Relaxed crystal structures

LiMg6CrO8 (P4/mmm), relaxed in r2SCAN+U:
{"group": "P4/mmm", "cell": {"a": 4.147, "c": 8.438}, "sites": [["Li", "1a", 0, 0, 0], ["Mg", "1b", 0, 0, 0.5], ["Mg", "1d", 0.5, 0.5, 0.5], ["Mg", "4i", 0, 0.5, 0.2462], ["Cr", "1c", 0.5, 0.5, 0], ["O", "2e", 0, 0.5, 0.5], ["O", "2f", 0, 0.5, 0], ["O", "2g", 0, 0, 0.2566], ["O", "2h", 0.5, 0.5, 0.2386]]}

PdCr2O4 (I41/amd), relaxed in r2SCAN+U:
{"group": "I4_1/amd", "origin": 2, "cell": {"a": 6.139, "c": 8.203}, "sites": [["Pd", "4b", 0, 0.25, 0.375], ["Cr", "8c", 0, 0, 0], ["O", "16h", 0, 0.5442, 0.2393]]}

Cr2ReO6 (P42/mnm), relaxed in r2SCAN+U:
{"group": "P4_2/mnm", "cell": {"a": 4.526, "c": 9.027}, "sites": [["Re", "2a", 0, 0, 0], ["Cr", "4e", 0, 0, 0.3339], ["O", "4f", 0.2964, 0.2964, 0], ["O", "8j", 0.3071, 0.3071, 0.3365]]}

Cr2OsO6 (P42/mnm), relaxed in r2SCAN+U:
{"group": "P4_2/mnm", "cell": {"a": 4.482, "c": 9.058}, "sites": [["Os", "2a", 0, 0, 0], ["Cr", "4e", 0, 0, 0.3332], ["O", "4f", 0.2957, 0.2957, 0], ["O", "8j", 0.3062, 0.3062, 0.3334]]}

CrTiOsO6 (P42nm), relaxed in r2SCAN+U:
{"group": "P4_2nm", "cell": {"a": 4.581, "c": 8.969}, "sites": [["Os", "2a", 0, 0, 0], ["Cr", "2a", 0, 0, 0.3341], ["Ti", "2a", 0, 0, 0.6639], ["O", "4c", 0.3031, 0.3031, 0.0026], ["O", "4c", 0.3048, 0.3048, 0.3346], ["O", "4c", 0.3048, 0.3048, 0.6659]]}

CrSnOsO6 (P42nm), relaxed in r2SCAN+U:
{"group": "P4_2nm", "cell": {"a": 4.57, "c": 9.427}, "sites": [["Os", "2a", 0, 0, 0], ["Cr", "2a", 0, 0, 0.334], ["Sn", "2a", 0, 0, 0.6687], ["O", "4c", 0.2947, 0.2947, 0.9969], ["O", "4c", 0.3032, 0.3032, 0.3402], ["O", "4c", 0.314, 0.314, 0.6681]]}
